Relaxed structures from a DFT study of an O vacancy holding one H in amorphous In-Zn oxide (In:Zn = 1:5)

They can include metastable forms and reference structures, such as a clean host or a free molecule. Learned potentials proposed many of the starting structures, and made any amorphous part.

A periodic cell (HIn12O77Zn60, charge +1), relaxed in r2SCAN:
150
Lattice="12.2385 0 0 0 12.2385 0 0 0 12.2385" pbc="T T T"
Zn 7.641 3.322 0.047
O 11.361 3.102 0.12
Zn 6.136 6.45 0.06
O 9.293 10.063 0.073
O 2.047 1.702 0.211
Zn 10.225 4.831 0.355
Zn 0.791 6.669 0.431
O 11.984 8.706 0.416
Zn 1.113 0.06 0.62
O 1.913 4.965 0.649
Zn 6.342 0.247 0.697
Zn 4.011 2.025 0.693
Zn 0.939 3.247 0.655
In 10.153 1.555 0.903
O 6.544 2.113 1.022
O 11.417 12.046 1.046
O 9.015 3.641 1.448
Zn 3.813 10.618 1.391
O 4.482 0.251 1.525
O 11.417 5.974 1.579
O 6.794 10.725 1.693
Zn 1.039 9.342 1.751
O 1.898 7.577 1.931
Zn 10.89 7.898 1.902
Zn 8.667 10.09 1.899
In 3.999 7.216 1.972
O 8.958 8.101 1.985
O 1.98 11.024 2.034
O 6.016 6.26 2.069
O 4.279 3.231 2.318
Zn 2.713 4.398 2.416
Zn 7.628 2.085 2.616
Zn 5.751 4.403 2.561
O 1.032 3.421 2.652
O 9.316 1.15 2.84
O 4.349 9.123 2.773
Zn 11.063 11.236 2.794
Zn 7.596 7.112 2.918
Zn 11.854 4.696 2.987
O 11.768 9.399 3.04
Zn 4.69 1.426 3.15
Zn 9.005 4.472 3.109
O 3.426 5.859 3.581
In 6.08 10.308 3.606
Zn 2.828 11.657 3.617
Zn 1.554 6.877 3.721
O 9.297 10.637 3.682
O 12.026 0.601 3.764
Zn 1.253 1.992 3.832
O 7.134 3.758 3.789
O 6.488 0.906 3.856
O 3.027 1.186 4.166
O 10.52 3.829 4.171
O 8.733 6.065 4.179
O 7.041 8.521 4.177
Zn 10.449 1.955 4.3
Zn 8.322 12.218 4.445
H 0.166 0.09 4.503
O 0.241 5.77 4.576
Zn 3.494 9.176 4.667
O 4.353 10.953 4.662
Zn 0.03 9.353 4.892
O 1.772 8.377 5.014
Zn 6.312 2.328 5.123
Zn 10.573 6.048 5.129
Zn 4.338 5.12 5.241
In 8.985 9.089 5.157
O 10.809 8.014 5.525
O 7.096 11.012 5.513
O 4.713 3.252 5.617
O 9.681 0.8 5.703
O 1.205 2.547 5.676
In 7.777 4.822 5.688
Zn 0.968 4.477 5.827
Zn 6.167 7.798 5.804
Zn 3.114 2.277 5.888
O 6.01 5.878 6.132
O 4.256 8.199 6.238
In 11.143 11.555 6.219
Zn 5.331 11.694 6.212
O 2.779 5.226 6.448
Zn 2.469 7.147 6.477
O 7.54 2.887 6.562
O 9.5 5.447 6.746
O 7.772 8.35 6.789
O 9.7 10.266 6.947
Zn 11.74 7.951 7.245
O 3.028 10.967 7.203
O 5.168 1.01 7.322
Zn 8.809 1.471 7.333
O 0.073 4.109 7.506
Zn 1.207 10.807 7.455
In 7.716 10.45 7.607
O 0.128 0.229 7.721
Zn 0.579 2.177 7.678
Zn 5.925 2.809 7.717
Zn 8.899 7.062 7.768
Zn 10.376 4.21 7.943
O 1.151 7.095 7.873
Zn 3.341 0.454 7.969
O 2.647 2.26 8.028
Zn 3.278 4.19 8.031
In 4.147 9.317 8.038
O 5.686 10.694 8.087
Zn 5.793 6.129 8.196
O 0.095 9.564 8.299
O 8 0.111 8.628
O 9.902 2.449 8.594
O 5.12 4.378 8.56
O 10.443 7.689 8.722
Zn 10.353 9.668 8.862
O 7.57 6.395 9.016
In 0.733 5.403 9.073
O 5.171 7.782 9.157
In 5.865 0.23 9.383
Zn 1.084 8.424 9.539
O 8.291 9.601 9.485
O 6.54 2.218 9.61
O 11.054 4.939 9.724
O 2.841 9.196 9.677
Zn 12.166 0.056 9.762
O 0.392 1.97 9.828
O 2.395 4.448 9.79
Zn 7.04 8.173 9.768
O 3.704 0.315 9.938
Zn 8.473 2.083 9.942
O 10.697 11.099 10.146
In 2.444 2.168 10.314
Zn 11.03 3.054 10.358
Zn 5.567 3.712 10.376
Zn 8.3 5.345 10.4
Zn 10.877 6.818 10.413
O 0.618 6.924 10.681
Zn 2.901 10.915 10.735
In 8.667 11.353 10.715
Zn 4.024 8.124 10.832
O 9.04 3.69 10.954
O 1.063 11.32 11.151
O 6.549 11.559 11.202
O 4.039 3.156 11.376
O 6.64 4.841 11.503
Zn 3.226 5.011 11.487
O 8.928 1.004 11.575
O 9.451 6.461 11.635
O 6.858 8.159 11.759
O 4.163 9.824 11.938
Zn 11.357 10.386 11.901
O 4.136 6.682 12.104
Zn 8.809 8.161 12.218
Zn 6.119 9.887 12.157

A periodic cell (HIn12O77Zn60, charge +1), relaxed in HSE06:
150
Lattice="12.2385 0 0 0 12.2385 0 0 0 12.2385" pbc="T T T"
Zn 7.647 3.328 0.05
O 11.355 3.086 0.123
Zn 6.118 6.443 0.063
O 9.268 10.067 0.075
O 2.038 1.701 0.198
Zn 10.221 4.825 0.358
Zn 0.787 6.661 0.436
O 11.971 8.711 0.414
Zn 1.116 0.047 0.605
Zn 6.325 0.239 0.7
Zn 3.987 2.025 0.688
Zn 0.931 3.239 0.667
O 1.91 4.956 0.654
In 10.154 1.543 0.884
O 6.564 2.097 1.019
O 11.418 12.045 1.047
O 9.008 3.651 1.448
Zn 3.821 10.6 1.39
O 4.473 0.249 1.528
O 11.417 5.966 1.584
O 6.769 10.71 1.711
Zn 1.029 9.333 1.751
O 1.898 7.573 1.933
Zn 10.883 7.894 1.892
Zn 8.644 10.075 1.906
In 3.99 7.205 1.973
O 8.949 8.093 1.977
O 1.991 11.011 2.025
O 6.008 6.262 2.068
O 4.292 3.23 2.3
Zn 2.721 4.388 2.415
Zn 7.64 2.084 2.612
Zn 5.765 4.398 2.551
O 1.044 3.416 2.659
O 9.333 1.149 2.809
O 4.348 9.097 2.777
Zn 11.063 11.244 2.804
Zn 7.596 7.109 2.93
Zn 11.866 4.689 2.998
O 11.761 9.403 3.035
Zn 4.707 1.431 3.14
Zn 9.016 4.449 3.125
O 3.426 5.858 3.575
In 6.068 10.275 3.612
Zn 2.84 11.67 3.597
Zn 1.557 6.879 3.728
O 9.287 10.635 3.684
O 12.042 0.602 3.774
O 7.142 3.766 3.789
O 6.503 0.928 3.868
Zn 1.263 1.996 3.85
O 3.041 1.189 4.162
O 10.53 3.811 4.165
O 8.732 6.054 4.179
O 7.048 8.519 4.189
Zn 10.448 1.937 4.281
Zn 8.307 12.211 4.446
H 0.171 0.085 4.506
O 0.232 5.775 4.582
O 4.35 10.94 4.644
Zn 3.498 9.16 4.676
Zn 0.017 9.352 4.883
O 1.767 8.377 5.02
Zn 6.323 2.359 5.122
Zn 10.563 6.071 5.128
In 8.975 9.117 5.174
Zn 4.337 5.131 5.26
O 10.788 8.034 5.534
O 7.082 10.995 5.506
O 4.713 3.264 5.604
O 9.668 0.8 5.694
O 1.225 2.562 5.684
In 7.781 4.836 5.69
Zn 0.971 4.488 5.84
Zn 6.174 7.804 5.82
Zn 3.129 2.272 5.888
O 6.024 5.885 6.136
In 11.124 11.57 6.227
Zn 5.325 11.686 6.205
O 4.257 8.207 6.258
O 2.782 5.24 6.46
Zn 2.459 7.156 6.491
O 7.539 2.914 6.564
O 9.496 5.453 6.745
O 7.775 8.37 6.797
O 9.684 10.289 6.948
O 3.033 10.964 7.213
O 5.17 1.008 7.31
Zn 8.805 1.486 7.325
Zn 11.729 7.959 7.257
Zn 1.201 10.81 7.408
O 0.082 4.115 7.518
In 7.709 10.46 7.614
O 0.123 0.228 7.711
Zn 0.596 2.179 7.682
Zn 5.928 2.805 7.721
Zn 8.898 7.066 7.77
Zn 10.387 4.215 7.941
O 1.135 7.088 7.878
Zn 3.364 0.446 7.99
O 2.657 2.252 8.034
Zn 3.276 4.188 8.04
In 4.155 9.326 8.045
O 5.685 10.7 8.092
Zn 5.802 6.121 8.209
O 0.101 9.571 8.286
O 7.991 0.114 8.617
O 9.897 2.456 8.584
O 5.119 4.375 8.562
O 10.435 7.706 8.73
Zn 10.353 9.683 8.854
O 7.576 6.395 9.019
In 0.731 5.409 9.08
O 5.172 7.788 9.15
In 5.877 0.23 9.382
Zn 1.091 8.427 9.527
O 8.279 9.618 9.481
O 6.541 2.208 9.607
O 11.063 4.942 9.723
O 2.851 9.191 9.67
Zn 12.171 0.044 9.752
O 0.401 1.965 9.828
O 2.381 4.452 9.787
Zn 7.042 8.173 9.759
O 3.724 0.32 9.946
Zn 8.479 2.083 9.938
O 10.692 11.095 10.153
In 2.441 2.165 10.31
Zn 11.034 3.057 10.355
Zn 5.565 3.697 10.375
Zn 8.297 5.354 10.424
Zn 10.883 6.82 10.409
O 0.621 6.927 10.68
Zn 2.91 10.911 10.723
In 8.668 11.35 10.714
Zn 4.039 8.128 10.832
O 9.04 3.687 10.949
O 1.076 11.322 11.136
O 6.558 11.564 11.2
O 4.026 3.15 11.361
O 6.631 4.835 11.502
Zn 3.209 5.003 11.488
O 8.954 0.994 11.553
O 9.46 6.466 11.635
O 6.846 8.15 11.746
O 4.175 9.828 11.932
Zn 11.333 10.393 11.915
O 4.124 6.683 12.112
Zn 6.131 9.888 12.148
Zn 8.789 8.157 12.22

A periodic cell (HIn12O77Zn60, charge +1), relaxed in r2SCAN:
150
Lattice="12.2385 0 0 0 12.2385 0 0 0 12.2385" pbc="T T T"
Zn 7.615 3.361 0.037
O 9.274 10.082 0.047
O 11.356 3.067 0.114
Zn 6.137 6.457 0.054
O 2.078 1.7 0.178
Zn 10.225 4.82 0.318
Zn 1.004 0.144 0.439
Zn 0.799 6.573 0.435
O 11.885 8.709 0.404
Zn 6.344 0.237 0.66
Zn 4.107 2.045 0.711
Zn 0.92 3.17 0.715
O 1.914 4.884 0.74
In 10.073 1.575 0.91
O 6.451 2.133 0.922
O 11.392 12.097 1.078
O 8.998 3.658 1.411
O 4.49 0.224 1.494
Zn 3.827 10.643 1.5
O 11.433 5.935 1.574
Zn 0.981 9.264 1.692
O 6.812 10.736 1.69
O 1.885 11.02 1.813
In 3.991 7.192 1.946
O 1.896 7.548 1.89
Zn 10.875 7.858 1.905
Zn 8.701 10.121 1.884
O 8.957 8.114 1.99
O 5.996 6.237 2.065
O 4.228 3.089 2.447
Zn 2.65 4.23 2.523
Zn 7.409 2.076 2.588
Zn 5.602 4.409 2.643
O 0.981 3.206 2.733
H 1.797 11.412 2.693
O 9.119 1.182 2.796
O 4.373 9.113 2.759
Zn 7.572 7.128 2.915
Zn 11.145 11.27 2.858
Zn 11.854 4.595 2.962
Zn 8.927 4.477 3.07
O 11.831 9.412 3.086
Zn 4.439 1.156 3.228
O 3.459 5.777 3.538
In 6.12 10.339 3.614
Zn 1.57 6.786 3.668
O 9.344 10.663 3.652
O 7.073 3.759 3.774
O 6.337 0.866 3.866
Zn 1.003 1.713 3.966
O 11.729 0.483 4.106
O 10.447 3.856 4.13
Zn 10.348 1.986 4.194
O 8.712 6.071 4.163
O 7.069 8.549 4.175
O 2.835 0.908 4.307
Zn 8.318 0.019 4.362
O 0.232 5.721 4.517
Zn 3.608 9.05 4.599
O 4.48 10.831 4.843
O 1.897 8.236 4.949
Zn 0.218 9.322 4.902
Zn 6.266 2.338 5.089
Zn 10.573 6.054 5.089
In 9.089 9.127 5.116
Zn 4.356 5.146 5.272
Zn 2.714 11.562 5.316
O 10.893 8.016 5.51
O 7.221 11.032 5.492
O 4.675 3.256 5.629
O 9.491 0.963 5.681
O 1.168 2.572 5.698
In 7.788 4.831 5.681
Zn 3.051 2.361 5.834
Zn 0.945 4.5 5.826
Zn 6.248 7.829 5.822
In 11.115 11.914 6.038
O 6.031 5.905 6.13
Zn 5.555 11.748 6.239
O 4.312 8.177 6.27
O 2.774 5.215 6.448
Zn 2.517 7.137 6.5
O 7.456 2.933 6.556
O 9.521 5.459 6.729
O 7.886 8.401 6.756
O 9.857 10.397 6.817
Zn 0.999 10.677 7.044
O 2.922 11.018 7.202
O 5.143 1.006 7.336
Zn 11.794 7.985 7.25
Zn 8.719 1.559 7.351
O 0.082 4.159 7.526
O 0.166 0.248 7.602
In 7.838 10.483 7.564
Zn 0.592 2.217 7.696
Zn 5.85 2.834 7.701
Zn 8.956 7.081 7.756
O 1.202 7.128 7.899
Zn 3.315 0.489 8.009
Zn 10.387 4.247 7.964
In 4.192 9.348 8.016
O 2.654 2.298 8.051
Zn 3.257 4.224 8.062
O 5.754 10.692 8.053
Zn 5.814 6.156 8.205
O 0.155 9.605 8.342
O 7.999 0.127 8.615
O 9.888 2.483 8.591
O 5.104 4.421 8.564
O 10.492 7.722 8.717
Zn 10.428 9.729 8.797
O 7.607 6.428 8.989
In 0.74 5.446 9.094
O 5.213 7.814 9.16
In 5.872 0.231 9.372
O 8.355 9.616 9.431
O 6.53 2.231 9.585
Zn 1.143 8.471 9.559
Zn 12.216 12.227 9.626
O 2.91 9.234 9.659
O 0.395 1.935 9.795
O 2.377 4.458 9.832
O 11.073 4.96 9.761
Zn 7.08 8.211 9.751
O 3.717 0.316 9.944
Zn 8.462 2.114 9.952
O 10.691 11.141 10.125
In 2.448 2.194 10.324
Zn 11.052 3.042 10.346
Zn 5.566 3.726 10.365
Zn 8.323 5.372 10.38
Zn 10.906 6.872 10.428
O 0.657 6.957 10.709
In 8.659 11.364 10.684
Zn 4.059 8.143 10.83
Zn 2.924 10.921 10.764
O 9.047 3.711 10.951
O 1.049 11.286 11.076
O 6.536 11.525 11.176
O 4.055 3.176 11.393
O 6.651 4.876 11.457
Zn 3.208 4.993 11.544
O 8.861 1.009 11.576
O 9.465 6.486 11.627
O 6.855 8.172 11.747
Zn 11.312 10.402 11.879
O 4.122 9.816 12.011
O 4.127 6.676 12.089
Zn 8.806 8.175 12.22
Zn 6.084 9.883 12.18

A periodic cell (HIn12O77Zn60, charge +1), relaxed in HSE06:
150
Lattice="12.2385 0 0 0 12.2385 0 0 0 12.2385" pbc="T T T"
Zn 7.622 3.364 0.041
O 9.236 10.09 0.048
O 11.353 3.048 0.117
Zn 6.119 6.451 0.055
O 2.069 1.699 0.162
Zn 10.22 4.811 0.315
Zn 1.006 0.129 0.42
Zn 0.802 6.545 0.443
O 11.856 8.718 0.387
Zn 6.321 0.233 0.661
Zn 4.079 2.041 0.707
Zn 0.914 3.159 0.725
O 1.919 4.868 0.741
In 10.07 1.568 0.896
O 6.468 2.122 0.924
O 11.391 12.097 1.074
O 9.001 3.654 1.41
O 4.478 0.221 1.496
Zn 3.826 10.629 1.5
O 11.433 5.923 1.574
Zn 0.962 9.244 1.673
O 6.786 10.726 1.711
O 1.883 10.996 1.794
In 3.98 7.179 1.944
O 1.892 7.539 1.888
Zn 10.861 7.848 1.882
Zn 8.675 10.104 1.893
O 8.943 8.105 1.978
O 5.985 6.238 2.062
O 4.236 3.087 2.432
Zn 2.658 4.222 2.521
Zn 7.416 2.067 2.59
Zn 5.615 4.4 2.627
O 0.989 3.203 2.737
H 1.777 11.383 2.668
O 9.132 1.177 2.775
O 4.37 9.086 2.759
Zn 7.571 7.123 2.926
Zn 11.145 11.276 2.863
Zn 11.858 4.588 2.977
Zn 8.936 4.447 3.084
O 11.824 9.41 3.07
Zn 4.45 1.154 3.226
O 3.456 5.778 3.534
In 6.111 10.306 3.622
Zn 1.573 6.788 3.677
O 9.338 10.655 3.653
O 7.078 3.763 3.768
O 6.347 0.882 3.882
Zn 1.019 1.717 3.983
O 11.741 0.483 4.114
O 10.455 3.836 4.129
Zn 10.344 1.967 4.186
O 8.71 6.056 4.161
O 7.076 8.545 4.184
O 2.855 0.918 4.328
Zn 8.312 0.013 4.363
O 0.223 5.725 4.521
Zn 3.615 9.026 4.603
O 4.472 10.82 4.822
Zn 0.214 9.321 4.881
O 1.894 8.235 4.958
Zn 6.267 2.367 5.088
Zn 10.564 6.075 5.09
In 9.09 9.152 5.135
Zn 4.355 5.158 5.289
Zn 2.699 11.547 5.296
O 10.881 8.035 5.519
O 7.211 11.017 5.485
O 4.674 3.272 5.623
O 9.494 0.949 5.677
O 1.179 2.588 5.702
In 7.792 4.844 5.682
Zn 3.062 2.356 5.838
Zn 0.949 4.51 5.839
Zn 6.259 7.835 5.837
In 11.123 11.918 6.035
O 6.046 5.913 6.133
Zn 5.544 11.735 6.23
O 4.314 8.185 6.287
O 7.464 2.957 6.55
O 2.778 5.23 6.46
Zn 2.505 7.147 6.516
O 9.515 5.467 6.728
O 7.894 8.421 6.76
O 9.854 10.419 6.814
Zn 1.014 10.701 7.106
O 2.938 11.03 7.193
O 5.163 1.008 7.322
Zn 8.728 1.571 7.339
Zn 11.782 7.99 7.268
O 0.091 4.168 7.537
O 0.145 0.254 7.602
In 7.839 10.499 7.561
Zn 0.606 2.223 7.697
Zn 5.868 2.835 7.704
Zn 8.954 7.086 7.761
O 1.188 7.122 7.91
Zn 3.353 0.49 8.017
Zn 10.398 4.256 7.961
In 4.203 9.358 8.019
O 2.665 2.292 8.052
Zn 3.261 4.221 8.067
O 5.755 10.698 8.052
Zn 5.822 6.15 8.218
O 0.15 9.597 8.353
O 7.996 0.131 8.603
O 9.884 2.495 8.583
O 5.106 4.417 8.566
O 10.479 7.736 8.729
Zn 10.424 9.742 8.8
O 7.611 6.432 8.994
In 0.741 5.447 9.103
O 5.213 7.822 9.152
In 5.89 0.235 9.366
O 8.342 9.637 9.423
Zn 12.205 -0.001 9.634
O 6.538 2.225 9.581
Zn 1.153 8.465 9.563
O 2.919 9.234 9.646
Zn 7.08 8.216 9.74
O 0.406 1.942 9.794
O 2.369 4.459 9.826
O 11.082 4.965 9.761
O 3.744 0.323 9.944
Zn 8.473 2.12 9.949
O 10.682 11.145 10.137
In 2.448 2.191 10.317
Zn 11.056 3.05 10.345
Zn 5.567 3.711 10.364
Zn 8.317 5.386 10.406
Zn 10.913 6.876 10.43
O 0.664 6.949 10.717
Zn 2.937 10.924 10.749
In 8.654 11.368 10.681
Zn 4.073 8.152 10.83
O 9.048 3.715 10.95
O 1.068 11.301 11.051
O 6.542 11.535 11.173
O 4.046 3.168 11.378
O 6.643 4.87 11.461
Zn 3.199 4.985 11.54
O 8.886 1.006 11.557
O 9.472 6.495 11.629
O 6.84 8.166 11.732
Zn 11.268 10.418 11.903
O 4.134 9.823 12.004
O 4.115 6.678 12.094
Zn 8.782 8.175 12.217
Zn 6.094 9.888 12.175
